Relaxed structures from a DFT study of the reaction CO* → C* + O* on Ir(111) precovered with 3.9 CH per nm²

They can include metastable forms and reference structures, such as a clean host or a free molecule. Learned potentials proposed many of the starting structures, and made any amorphous part.

A slab (C4H4Ir96), relaxed in rev-vdW-DF2 with the first 64 atoms held:
104
Lattice="10.9144 0 0 -5.4572 9.4522 0 0 0 27.5" pbc="T T F"
Ir 1.364 0.788 6
Ir 4.093 0.788 6
Ir 6.822 0.788 6
Ir 9.55 0.788 6
Ir 0 3.151 6
Ir 2.729 3.151 6
Ir 5.457 3.151 6
Ir 8.186 3.151 6
Ir -1.364 5.514 6
Ir 1.364 5.514 6
Ir 4.093 5.514 6
Ir 6.822 5.514 6
Ir -2.729 7.877 6
Ir 0 7.877 6
Ir 2.729 7.877 6
Ir 5.457 7.877 6
Ir 0 0 8.228
Ir 2.729 0 8.228
Ir 5.457 0 8.228
Ir 8.186 0 8.228
Ir -1.364 2.363 8.228
Ir 1.364 2.363 8.228
Ir 4.093 2.363 8.228
Ir 6.822 2.363 8.228
Ir -2.729 4.726 8.228
Ir 0 4.726 8.228
Ir 2.729 4.726 8.228
Ir 5.457 4.726 8.228
Ir -4.093 7.089 8.228
Ir -1.364 7.089 8.228
Ir 1.364 7.089 8.228
Ir 4.093 7.089 8.228
Ir 0 1.575 10.456
Ir 2.729 1.575 10.456
Ir 5.457 1.575 10.456
Ir 8.186 1.575 10.456
Ir -1.364 3.938 10.456
Ir 1.364 3.938 10.456
Ir 4.093 3.938 10.456
Ir 6.822 3.938 10.456
Ir -2.729 6.301 10.456
Ir 0 6.301 10.456
Ir 2.729 6.301 10.456
Ir 5.457 6.301 10.456
Ir -4.093 8.665 10.456
Ir -1.364 8.665 10.456
Ir 1.364 8.665 10.456
Ir 4.093 8.665 10.456
Ir 1.364 0.788 12.684
Ir 4.093 0.788 12.684
Ir 6.822 0.788 12.684
Ir 9.55 0.788 12.684
Ir 0 3.151 12.684
Ir 2.729 3.151 12.684
Ir 5.457 3.151 12.684
Ir 8.186 3.151 12.684
Ir -1.364 5.514 12.684
Ir 1.364 5.514 12.684
Ir 4.093 5.514 12.684
Ir 6.822 5.514 12.684
Ir -2.729 7.877 12.684
Ir 0 7.877 12.684
Ir 2.729 7.877 12.684
Ir 5.457 7.877 12.684
Ir -1.359 2.37 14.89
Ir 1.363 2.367 14.881
Ir 4.09 2.365 14.883
Ir 6.835 2.371 14.916
Ir -2.718 4.73 14.88
Ir -0.009 4.724 14.897
Ir 2.743 4.716 14.91
Ir 5.461 4.741 14.887
Ir -4.085 7.082 14.912
Ir -1.362 7.078 14.895
Ir 1.367 7.091 14.899
Ir 4.095 7.086 14.886
Ir -5.437 9.442 14.913
Ir -2.738 9.443 14.893
Ir -0.001 9.439 14.896
Ir 2.732 9.445 14.883
Ir 8.208 1.525 17.079
Ir 5.459 1.567 17.084
Ir -1.352 3.901 17.144
Ir 4.141 3.905 17.064
Ir -4.074 8.655 17.061
Ir 1.373 8.698 17.064
Ir 2.791 1.549 17.167
Ir -0.034 1.553 17.168
Ir 6.785 3.912 17.173
Ir 1.372 3.976 17.165
Ir -2.745 6.31 17.25
Ir 0.072 6.288 17.169
Ir 2.7 6.27 17.168
Ir 5.472 6.284 17.152
Ir -1.346 8.71 17.168
Ir 4.097 8.709 17.172
C 1.387 2.347 18.365
C 8.191 4.624 18.41
C -1.269 7.135 18.407
C 4.095 7.091 18.376
H 1.386 2.342 19.463
H 8.226 4.574 19.506
H -1.218 7.137 19.504
H 4.105 7.093 19.474
